Relaxed point defects in C2B9N9 (Cm)

Each is one defect in a periodic cell, named by the atoms that it adds and removes. Nearby atoms may have rearranged, and its site needn't be the most stable one. Unless it was free, the lattice is the bulk crystal's, which may come from another functional.

One B vacancy (B80C18N81, charge +1), loosely relaxed in r2SCAN+rVV10:
179
Lattice="-7.6197 0 4.2254 4.8289 0 8.4399 2.4144 18.735 4.2199" pbc="T T T"
C -0.287 -0.001 1.314
N -0.321 2.458 1.407
C -0.46 1.23 2.051
B -0.475 3.729 2.128
B -0.464 6.234 2.134
C -0.768 1.217 3.425
N -4.126 2.489 3.498
N -0.78 3.748 3.533
N -0.771 6.24 3.542
N -0.766 8.736 3.55
C -0.912 -0.001 4.12
B -4.309 1.245 4.208
B 2.271 1.268 4.169
B -0.938 2.504 4.209
B -4.267 3.746 4.198
B 2.384 3.758 4.192
B -0.937 5 4.24
B 2.413 13.736 4.221
B -0.927 7.49 4.251
B -0.926 9.983 4.258
B -0.934 12.475 4.26
N 1.714 1.334 5.447
C -1.215 0.001 5.536
N -4.623 1.254 5.612
N -1.264 2.458 5.627
N 2.068 3.747 5.597
N -4.573 3.753 5.608
N -1.25 4.973 5.645
N 2.116 6.245 5.616
N -4.563 6.251 5.62
N 2.12 8.748 5.623
N -4.567 8.753 5.626
N 2.113 11.252 5.626
N 2.105 13.761 5.628
N 2.108 16.278 5.623
N -1.235 7.481 5.659
N -1.234 9.984 5.667
N -1.24 12.48 5.669
N -1.253 14.969 5.674
B -4.77 0.011 6.332
C -1.391 1.233 6.272
B -4.76 2.506 6.305
B 1.836 2.471 6.282
B -1.419 3.729 6.348
B -4.725 5.002 6.316
B 1.938 4.993 6.313
B -4.722 7.501 6.325
B 1.961 7.496 6.322
B -4.73 10 6.332
B 1.959 9.997 6.328
B 1.951 12.499 6.33
B 1.947 15.004 6.337
C 1.965 17.503 6.272
B -1.4 6.232 6.355
B -1.391 8.734 6.365
B -1.394 11.232 6.373
B -1.404 13.724 6.378
B -1.422 16.22 6.365
C -1.696 1.218 7.648
C 1.662 17.517 7.648
N -5.09 0.022 7.729
N -5.091 2.521 7.701
N 1.641 2.473 7.711
N -5.036 5.005 7.725
N 1.638 4.986 7.722
N -5.029 7.5 7.734
N 1.651 7.491 7.73
N -5.038 9.998 7.74
N 1.652 9.995 7.736
N -5.047 12.497 7.742
N 1.646 12.495 7.739
N -5.047 14.988 7.745
N 1.641 14.987 7.741
N -1.739 18.728 7.739
N -1.724 3.748 7.752
N -1.707 6.24 7.764
N -1.698 8.737 7.774
N -1.7 11.236 7.782
N -1.708 13.738 7.789
N -1.732 16.23 7.773
C -1.841 0.002 8.343
B 1.539 1.211 8.399
B -1.88 2.504 8.428
B 4.817 2.503 8.425
B 1.494 3.727 8.417
B 1.492 6.239 8.429
B -5.191 6.252 8.434
B -5.191 8.747 8.44
B 1.495 8.742 8.435
B -5.2 11.244 8.443
B 1.491 11.241 8.44
B 1.486 13.734 8.444
B -5.196 16.231 8.427
B 1.492 16.229 8.425
B -1.873 5 8.461
B 4.821 5 8.457
B -1.86 7.491 8.472
B 4.832 7.495 8.467
B -1.856 9.987 8.481
B 4.835 9.994 8.477
B -1.859 12.486 8.487
B 4.835 12.497 8.481
B -1.874 14.989 8.49
B 4.831 15.012 8.489
B -1.895 17.487 8.457
B 4.803 17.563 8.501
C -2.157 0 9.757
N 1.167 1.224 9.827
N -2.191 2.46 9.848
N 1.201 3.734 9.831
N 1.193 6.24 9.839
N 1.189 8.747 9.843
N 1.184 11.252 9.848
N 1.183 16.278 9.846
N -2.18 4.975 9.867
N 4.517 4.974 9.865
N -2.167 7.483 9.88
N 4.527 7.483 9.875
N -2.163 9.989 9.89
N 4.527 9.991 9.885
N -2.164 12.495 9.896
N 4.527 12.501 9.888
N 1.18 13.762 9.851
N -2.174 15 9.905
N 4.523 15.012 9.894
N -2.191 17.491 9.869
N 4.52 17.49 9.903
C -2.33 1.232 10.492
B 1.023 2.484 10.527
B 1.039 4.988 10.536
B 1.035 7.494 10.541
B 1.029 9.997 10.548
C 1.043 17.504 10.494
B -2.345 3.731 10.57
B -2.33 6.234 10.578
B -2.321 8.737 10.587
B 4.37 8.737 10.581
B -2.32 11.242 10.594
B 4.368 11.243 10.586
B 1.024 12.5 10.552
B -2.324 13.746 10.602
B 4.363 13.75 10.596
B 1.022 15.006 10.56
B -2.339 16.261 10.603
B 4.352 16.276 10.624
C -2.621 1.217 11.87
N 0.729 4.996 11.945
N 0.729 7.497 11.95
C 0.739 17.519 11.869
N -2.648 3.748 11.975
N -2.635 6.242 11.987
N -2.628 8.744 11.995
N 0.723 9.997 11.957
N -2.626 11.245 12.001
N 4.059 11.231 11.994
N 0.716 12.496 11.96
N 4.046 13.726 12
N -2.628 13.755 12.011
N 0.713 14.988 11.963
N 4.045 16.204 12.016
N -2.64 16.27 12.027
N 4.286 18.663 12.094
C -2.761 -0.001 12.564
B 0.561 16.23 12.646
B 0.573 6.249 12.65
B 0.569 8.746 12.657
B 0.561 11.243 12.66
B 0.555 13.735 12.665
B 3.882 14.964 12.707
B 3.946 17.456 12.703
N 0.253 11.253 14.068
N 0.247 13.761 14.072
N 0.249 16.277 14.067
N 3.56 17.463 14.104
C 0.106 17.502 14.715
B 0.091 12.5 14.774
B 0.088 15.005 14.78
B 3.411 18.723 14.773
C -0.183 17.518 16.092

One B vacancy (B80C18N81, charge -1), loosely relaxed in r2SCAN+rVV10:
179
Lattice="-7.6197 0 4.2254 4.8289 0 8.4399 2.4144 18.735 4.2199" pbc="T T T"
C -0.266 0.048 1.391
N -0.272 2.386 1.492
C -0.424 1.255 2.141
B -0.443 3.628 2.137
B -0.451 6.142 2.078
C -0.733 1.202 3.525
N -4.147 2.5 3.525
N -0.767 6.2 3.496
N -0.763 8.701 3.499
N -0.77 3.72 3.553
B -4.333 1.246 4.221
B 2.347 1.246 4.214
B -4.316 3.749 4.226
B 2.377 3.75 4.222
B -0.929 4.966 4.217
B -4.288 6.258 4.235
B 2.405 6.26 4.231
B -0.924 7.448 4.196
B 2.415 8.773 4.238
B -0.92 9.952 4.204
B 2.415 11.289 4.244
B -0.922 12.461 4.21
B 2.413 13.809 4.248
B 2.425 16.348 4.238
B -0.914 2.485 4.252
N -4.652 1.246 5.626
N 2.065 1.248 5.629
N -4.625 3.756 5.635
N 2.086 3.756 5.635
N -1.242 4.965 5.623
N -4.596 6.266 5.645
N 2.104 6.265 5.643
N -1.234 7.463 5.61
N 2.109 8.775 5.648
N -1.228 9.96 5.616
N -1.23 12.462 5.621
N -1.244 14.969 5.624
N 2.117 16.323 5.649
N -1.229 2.453 5.659
N -4.583 8.777 5.653
N 2.107 11.286 5.653
N 2.105 13.804 5.655
C -1.361 1.216 6.293
B -4.817 2.497 6.325
B 1.927 2.498 6.338
B -1.395 3.722 6.338
B -4.771 5.004 6.338
B 1.946 5.004 6.343
B -1.396 6.216 6.318
B -4.746 7.517 6.349
B 1.953 7.515 6.348
B -1.389 8.709 6.32
B -1.385 11.211 6.322
B -1.393 13.719 6.324
B -1.419 16.229 6.326
C 1.987 17.56 6.299
B -4.739 10.031 6.358
B 1.952 10.027 6.352
B -4.742 12.549 6.365
B 1.949 12.542 6.354
B 1.95 15.057 6.365
C -1.662 1.22 7.663
N -5.107 2.502 7.74
N 1.612 2.502 7.743
N -1.701 3.757 7.726
N -1.702 6.232 7.724
N -1.696 8.713 7.732
N -1.693 11.212 7.734
N -1.703 13.715 7.734
N -1.738 16.221 7.734
C 1.684 17.534 7.69
N -1.753 18.729 7.738
N -5.072 5.011 7.751
N 1.642 5.008 7.752
N -5.051 7.521 7.76
N 1.647 7.516 7.758
N -5.047 10.033 7.768
N 1.645 10.023 7.763
N -5.049 12.549 7.772
N 1.64 12.524 7.764
N 1.641 15.012 7.77
N -5.05 15.07 7.78
C -1.817 0.036 8.382
B 1.459 1.248 8.445
B -1.835 2.505 8.393
B -1.858 4.989 8.429
B -1.857 7.464 8.44
B -1.851 9.96 8.436
B -1.854 12.465 8.437
B -1.876 14.973 8.436
B 4.812 14.967 8.43
B -1.914 17.48 8.435
B 4.767 17.479 8.429
C 1.529 18.731 8.398
B 1.483 3.748 8.453
B 1.49 6.256 8.457
B 1.49 8.766 8.461
B 1.486 11.273 8.466
B 1.482 13.772 8.471
B 1.498 16.268 8.457
C -2.131 0.062 9.816
N -2.132 2.476 9.778
N 4.541 4.875 9.836
N -2.157 4.957 9.825
N 4.532 7.412 9.83
N -2.158 9.949 9.847
N 4.532 9.936 9.836
N -2.162 12.456 9.847
N 4.527 12.452 9.838
N -2.183 14.965 9.846
N 4.509 14.964 9.841
N -2.228 17.473 9.843
N 4.473 17.473 9.842
C 1.213 18.73 9.816
N 1.145 1.248 9.853
N 1.166 3.755 9.86
N 1.178 6.263 9.866
N -2.162 7.445 9.85
N 1.181 8.771 9.872
N 1.178 11.28 9.877
N 1.174 13.789 9.883
N 1.184 16.298 9.885
C -2.285 1.321 10.503
B -2.305 3.696 10.524
B 4.375 8.673 10.528
B -2.316 11.2 10.548
B 4.374 11.196 10.536
B -2.328 13.713 10.547
B 4.364 13.711 10.54
B -2.362 16.225 10.546
B 4.337 16.225 10.543
C 1.046 17.532 10.546
B -2.399 18.73 10.546
B 4.322 18.73 10.55
B 1.003 2.497 10.56
B 1.012 5.003 10.565
B -2.318 6.177 10.551
B 1.021 7.512 10.569
B -2.316 8.689 10.55
B 1.022 10.024 10.576
B 1.017 12.535 10.583
B 1.017 15.044 10.598
C -2.586 1.424 11.886
N -2.594 3.528 11.87
N 4.067 11.205 11.946
C 0.743 17.546 11.929
N 0.693 5.009 11.971
N -2.621 6.104 11.955
N 0.71 7.517 11.979
N -2.622 8.66 11.958
N 0.714 10.025 11.986
N -2.623 11.188 11.957
N 0.709 12.53 11.994
N -2.635 13.706 11.957
N 4.058 13.713 11.951
N 0.708 15.022 12.005
N -2.672 16.217 11.955
N 4.033 16.221 11.954
N -2.703 18.728 11.956
N 4.023 18.729 11.959
C -2.752 0.202 12.639
B -2.772 4.764 12.647
B -2.778 7.375 12.648
B 0.554 8.768 12.683
B -2.779 9.922 12.654
B 0.554 11.277 12.69
B -2.785 12.448 12.654
B 0.55 13.78 12.703
B 3.891 14.972 12.653
B 0.56 16.278 12.702
B 3.863 17.482 12.657
N 0.246 11.29 14.1
N 0.242 13.811 14.112
N 0.249 16.345 14.121
N 3.552 17.475 14.065
B 0.087 15.079 14.82
C 0.115 17.605 14.769
B 3.396 18.732 14.772
C -0.187 17.677 16.147
